Relaxed surfaces of PbPa2O6 (P-31m)

Miller indices refer to the conventional cell with roughly a = 6.0 Å, c = 4.9 Å. A slab's termination, or an adsorbate's site, needn't be the most stable one. Unless it was free, the lattice is the bulk crystal's, which may come from another functional.

A (0001) slab (36 O, 12 Pa and 6 Pb atoms), relaxed in r2SCAN:
54
Lattice="6.0365 0 0 0 10.4556 0 0 0 30.1602" pbc="T T F"
Pb 6.011 0 8.111
O 1.765 2.972 9.013
O 5.429 5.228 9.019
O 1.765 7.483 9.013
O 1.977 0 9.246
O 4.917 1.692 9.198
O 4.917 8.764 9.198
Pa 6.027 3.497 10.079
Pa 6.027 6.959 10.079
Pa 2.936 1.75 10.264
Pa 2.936 8.705 10.264
O 4.08 3.41 11.12
O 0.906 5.228 11.114
O 4.08 7.046 11.12
O 3.618 0 11.342
O 1.07 2.08 11.322
O 1.07 8.376 11.322
Pb 2.952 5.228 12.481
Pb 0.005 0 12.766
O 5.339 5.228 13.941
O 1.922 3.219 14.002
O 1.922 7.236 14.002
O 2.121 0 14.122
O 4.919 1.835 14.069
O 4.919 8.621 14.069
Pa 0.016 3.486 15.014
Pa 0.016 6.969 15.014
Pa 3.002 1.742 15.146
Pa 3.002 8.714 15.146
O 0.897 5.228 16.039
O 4.135 3.393 16.091
O 4.135 7.063 16.091
O 3.715 0 16.219
O 1.096 2.008 16.158
O 1.096 8.447 16.158
Pb 3.013 5.228 17.394
Pb 0.066 0 17.679
O 1.949 3.148 18.838
O 5.437 5.228 18.819
O 1.949 7.307 18.838
O 2.112 0 19.047
O 4.975 1.818 19.04
O 4.975 8.638 19.04
Pa 0.083 3.477 19.896
Pa 0.083 6.978 19.896
Pa 3.027 1.731 20.082
Pa 3.027 8.725 20.082
O 1.041 5.228 20.914
O 4.138 3.536 20.962
O 4.138 6.92 20.962
O 3.626 0 21.142
O 1.253 2.255 21.147
O 1.253 8.2 21.147
Pb 3.044 5.228 22.049

A (0001) slab (18 O, 6 Pa and 3 Pb atoms), relaxed in r2SCAN with the first 9 atoms held:
27
Lattice="6.0365 0 0 -3.0183 5.2278 0 0 0 28.7668" pbc="T T F"
O 2.219 0 12.637
O -1.11 1.922 12.637
O 1.909 3.306 12.637
Pa 3.018 1.743 13.687
Pa 0 3.485 13.687
O 3.817 0 14.737
O 1.11 1.922 14.737
O -1.909 3.306 14.737
Pb 0 0 16.13
O 2.36 0 7.713
O -1.18 2.044 7.713
O 1.838 3.184 7.713
Pa 3.018 1.743 8.68
Pa 0 3.485 8.68
O 3.926 0 9.82
O 1.055 1.828 9.82
O -1.963 3.4 9.82
Pb 0 0 10.855
O 2.29 0 17.796
O -1.145 1.984 17.796
O 1.873 3.244 17.796
Pa 3.018 1.743 18.798
Pa 0 3.485 18.798
O 3.959 0 19.926
O 1.039 1.799 19.926
O -1.98 3.429 19.926
Pb 0 0 20.922
